Relaxed structures: I-42d SiO2(001) on I4/mcm Ba3SiO5(001)

2 cells of SiO2(001) on 1 of Ba3SiO5(001), with [1-10] along [100]; the film is strained by +5.0% and +5.0% in the plane and −3.0% along its normal. The learned potential PET-MAD placed the film on the substrate, for up to three pairs of terminations. DFT then relaxed up to 6 Å on each side of the interface, with the rest of the substrate held and the rest of the film rigid, and the same atoms of each slab alone.

The interface (24 Ba, 80 O and 28 Si atoms), relaxed in r2SCAN+rVV10:
132
Lattice="7.2517 0 0 0 7.2517 0 0 0 53.76" pbc="T T F"
O 7.238 7.24 6.732
Ba 6.087 1.927 6.795
Ba 1.157 5.317 6.791
O 0.989 2.771 8.407
O 6.267 4.454 8.391
O 4.512 1.065 8.499
O 2.743 6.19 8.485
Si 0.001 3.621 9.393
Si 3.626 7.249 9.37
Ba 0.002 0.002 9.516
Ba 3.626 3.628 9.464
O 2.65 0.859 10.403
O 6.375 2.658 10.403
O 0.876 4.599 10.391
O 4.601 6.378 10.396
O 0 0 12.205
Ba 4.944 1.318 12.205
Ba 1.318 2.308 12.205
O 3.626 3.626 12.205
Ba 5.934 4.944 12.205
Ba 2.308 5.934 12.205
O 2.697 0.929 14.031
O 6.323 2.697 14.031
O 0.929 4.555 14.031
O 4.555 6.323 14.031
Ba 0 0 15.015
Si 3.626 0 15.015
Si 0 3.626 15.015
Ba 3.626 3.626 15.015
O 4.555 0.929 15.999
O 0.929 2.697 15.999
O 6.323 4.555 15.999
O 2.697 6.323 15.999
O 0 0 17.825
Ba 2.308 1.318 17.825
Ba 5.934 2.308 17.825
O 3.626 3.626 17.825
Ba 1.318 4.944 17.825
Ba 4.944 5.934 17.825
O 4.555 0.929 19.652
O 0.929 2.697 19.652
O 6.323 4.555 19.652
O 2.697 6.323 19.652
Ba 0 0 20.636
Si 3.626 0 20.636
Si 0 3.626 20.636
Ba 3.626 3.626 20.636
O 2.697 0.929 21.619
O 6.323 2.697 21.619
O 0.929 4.555 21.619
O 4.555 6.323 21.619
Ba 2.311 5.938 23.439
O 7.215 0.024 23.514
Ba 4.935 1.308 23.46
Ba 1.311 2.33 23.465
O 3.653 3.591 23.505
Ba 5.954 4.939 23.467
O 0.987 4.597 25.217
O 2.61 0.845 25.258
O 6.383 2.762 25.265
O 4.442 6.224 25.264
Ba 7.215 0.096 26.195
Ba 3.727 3.586 26.181
Si 3.588 7.224 26.248
Si 0.073 3.703 26.258
O 4.582 0.948 27.088
O 1.062 2.737 27.129
O 6.362 4.711 27.108
O 2.741 6.409 27.397
Ba 2.234 1.452 28.809
Ba 5.054 5.847 28.814
O 6.899 0.415 29.449
O 4.152 3.295 29.397
Si 4.549 3.16 30.917
Si 6.793 0.863 30.956
O 5.731 2.078 31.292
O 1.099 1.268 31.409
O 5.082 4.637 31.447
O 3.168 2.861 31.785
O 6.324 6.885 31.939
Si 2.148 1.844 32.513
Si 5.774 5.533 32.607
O 3.136 0.708 33.105
O 6.991 4.69 33.251
O 1.194 2.473 33.648
O 4.672 5.913 33.737
Si 0.325 3.647 34.331
Si 3.889 7.206 34.321
O 4.968 0.846 35.137
O 6.339 3.08 35.201
O 1.407 4.394 35.247
O 2.679 6.761 35.285
Si 5.653 1.938 36.126
Si 2.027 5.564 36.126
O 6.865 1.335 37.01
O 4.44 2.536 37.012
O 3.239 4.961 37.01
O 0.814 6.162 37.012
Si 0.215 0.124 37.895
Si 3.841 3.75 37.895
O 1.428 0.727 38.777
O 2.63 3.153 38.784
O 5.054 4.353 38.777
O 6.256 6.779 38.784
Si 2.027 1.938 39.664
Si 5.653 5.564 39.664
O 3.239 1.335 40.548
O 0.814 2.536 40.549
O 6.865 4.961 40.548
O 4.44 6.162 40.549
Si 3.841 0.124 41.433
Si 0.215 3.75 41.433
O 5.03 0.778 42.307
O 1.405 4.404 42.307
O 6.33 3.124 42.382
O 2.704 6.75 42.382
Si 5.521 2.012 43.223
Si 1.895 5.638 43.223
O 4.256 2.789 43.855
O 0.631 6.414 43.855
O 6.472 1.381 44.364
O 2.846 5.007 44.364
Si 7.167 0.07 44.985
Si 3.541 3.696 44.985
O 2.421 2.742 45.673
O 6.047 6.368 45.673
O 1.018 0.572 46.057
O 4.643 4.198 46.057
Si 2.419 1.281 46.349
Si 6.045 4.907 46.349
O 3.601 0.636 47.041
O 7.227 4.262 47.041

The strained slab of I-42d SiO2(001) alone (40 O and 20 Si atoms), relaxed in r2SCAN+rVV10:
60
Lattice="7.2517 0 0 0 7.2517 0 0 0 30.24" pbc="T T F"
O 5.61 1.9 6.765
Si 6.487 1.087 7.93
O 0.856 1.241 7.866
O 3.171 2.646 7.944
Si 4.793 2.783 7.924
O 5.096 4.368 7.966
O 6.176 6.762 8.061
Si 2.046 1.841 8.819
Si 5.688 5.505 8.961
O 5.677 1.974 9.095
O 2.976 0.771 9.582
O 6.926 4.864 9.773
O 1.201 2.696 9.884
O 4.566 6.005 10.011
Si 3.819 0.003 10.728
Si 0.283 3.714 10.737
O 4.917 0.825 11.591
O 6.349 3.063 11.627
O 1.385 4.376 11.694
O 2.649 6.746 11.703
Si 5.633 1.931 12.553
Si 2.007 5.557 12.553
O 6.845 1.329 13.438
O 4.42 2.529 13.439
O 3.22 4.954 13.438
O 0.794 6.155 13.439
Si 0.195 0.117 14.322
Si 3.821 3.743 14.322
O 1.408 0.72 15.204
O 2.61 3.146 15.211
O 5.034 4.346 15.204
O 6.236 6.772 15.211
Si 2.007 1.931 16.091
Si 5.633 5.557 16.091
O 3.22 1.329 16.975
O 0.794 2.529 16.976
O 6.845 4.954 16.975
O 4.42 6.155 16.976
Si 3.821 0.117 17.86
Si 0.195 3.743 17.86
O 5.011 0.772 18.734
O 1.385 4.398 18.734
O 6.31 3.117 18.809
O 2.684 6.743 18.809
Si 5.502 2.006 19.65
Si 1.876 5.631 19.65
O 4.237 2.782 20.282
O 0.611 6.408 20.282
O 6.452 1.374 20.791
O 2.826 5 20.791
Si 7.147 0.064 21.412
Si 3.521 3.689 21.412
O 2.402 2.736 22.1
O 6.027 6.361 22.1
O 0.998 0.565 22.484
O 4.624 4.191 22.484
Si 2.4 1.274 22.776
Si 6.026 4.9 22.776
O 3.582 0.629 23.468
O 7.207 4.255 23.468
